Relaxed surfaces of NSc2Mg (R-3m)

Miller indices refer to the conventional cell with roughly a = 3.2 Å, c = 70.7 Å. A slab's termination, or an adsorbate's site, needn't be the most stable one. Unless it was free, the lattice is the bulk crystal's, which may come from another functional.

A (0001) slab (6 Mg, 6 N and 12 Sc atoms, net moment 0.1 μB), relaxed in r2SCAN with the first 18 atoms held:
24
Lattice="3.2135 0 0 -1.6068 2.783 0 0 0 59.5665" pbc="T T F"
Mg 0 0 12.761
Sc 1.607 0.928 15.365
Mg 0 0 18.072
Sc 1.607 0.928 20.85
N 0 1.855 21.972
Sc 0 0 23.37
N 1.607 0.928 24.622
Sc 0 1.855 25.875
N 0 0 27.272
Sc 1.607 0.928 28.394
Mg 0 1.855 31.172
Sc 1.607 0.928 33.879
Mg 0 1.855 36.483
Sc 0 0 39.088
Mg 0 1.855 41.794
Sc 0 0 44.573
N 1.607 0.928 45.695
Sc 0 1.855 47.092
Mg 0 0 7.513
Sc 0 1.855 10.129
N 0 0 48.345
Sc 1.607 0.928 49.591
N 0 1.855 50.997
Sc 0 0 52.098

A (0 1 -1 11) slab (24 Mg, 24 N and 48 Sc atoms, net moment 0.7 μB), relaxed in r2SCAN:
96
Lattice="3.2135 0 0 0 51.6482 0 0 0 27.2582" pbc="T T F"
Sc 1.607 11.065 7.606
Mg 0 13.928 7.85
N 0 9.765 8.005
Sc 1.607 8.137 8.415
N 0 6.678 8.654
Sc 1.607 5.179 8.977
N 0 3.559 9.179
Mg 0 50.811 9.281
Sc 1.607 2.194 9.419
Sc 1.607 16.143 9.642
Mg 0 18.972 9.733
Sc 0 42.001 9.715
Mg 1.607 44.786 9.725
Sc 0 47.592 9.888
Sc 1.607 21.734 9.97
Sc 0 10.124 10.169
Sc 1.607 35.843 10.202
Mg 1.607 12.974 10.336
Mg 0 38.804 10.343
N 1.607 8.677 10.541
N 0 34.542 10.586
Sc 0 7.066 10.855
Sc 1.607 32.897 10.986
N 1.607 5.521 11.103
N 0 31.434 11.215
Sc 0 3.994 11.392
Sc 1.607 29.929 11.537
N 1.607 2.341 11.603
N 0 28.302 11.738
Mg 0 23.908 11.779
Mg 1.607 49.645 11.777
Sc 0 0.923 11.94
Sc 1.607 26.938 11.975
Sc 0 15.097 12.17
Sc 1.607 40.932 12.158
Mg 1.607 17.871 12.323
Mg 0 43.696 12.346
Sc 0 20.691 12.391
Sc 1.607 46.474 12.401
Sc 1.607 8.961 12.749
Sc 0 34.874 12.758
Mg 0 11.881 12.914
Mg 1.607 37.731 12.897
N 0 7.545 13.094
N 1.607 33.423 13.112
Sc 1.607 5.887 13.307
Sc 0 31.81 13.419
N 0 4.359 13.597
N 1.607 30.262 13.661
Sc 1.607 2.812 13.839
Sc 0 28.734 13.951
N 0 1.199 14.146
N 1.607 27.076 14.165
Mg 1.607 22.741 14.344
Mg 0 48.539 14.361
Sc 0 25.661 14.509
Sc 1.607 51.396 14.5
Sc 1.607 13.931 14.868
Mg 0 16.751 14.935
Sc 0 39.796 14.857
Mg 1.607 42.574 14.912
Sc 1.607 19.524 15.088
Sc 0 45.338 15.1
Sc 0 7.684 15.284
Sc 1.607 33.698 15.318
N 1.607 6.32 15.52
Mg 1.607 10.714 15.479
Mg 0 36.625 15.481
Sc 0 4.692 15.721
N 0 32.281 15.655
Sc 1.607 30.628 15.866
N 1.607 3.188 16.043
N 0 29.101 16.156
Sc 0 1.724 16.272
Sc 1.607 27.556 16.403
N 1.607 0.08 16.672
N 0 25.944 16.717
Mg 0 21.648 16.923
Mg 1.607 47.466 16.915
Sc 1.607 24.498 17.09
Sc 0 50.427 17.056
Sc 0 12.888 17.288
Sc 1.607 38.678 17.371
Mg 1.607 15.65 17.525
Mg 0 41.484 17.533
Sc 1.607 44.268 17.543
Sc 0 18.479 17.616
Sc 0 32.428 17.839
Mg 1.607 35.459 17.977
N 1.607 31.063 18.08
Sc 0 29.443 18.281
N 1.607 27.944 18.604
Sc 0 26.485 18.844
N 1.607 24.857 19.254
Mg 1.607 20.694 19.408
Sc 0 23.556 19.653
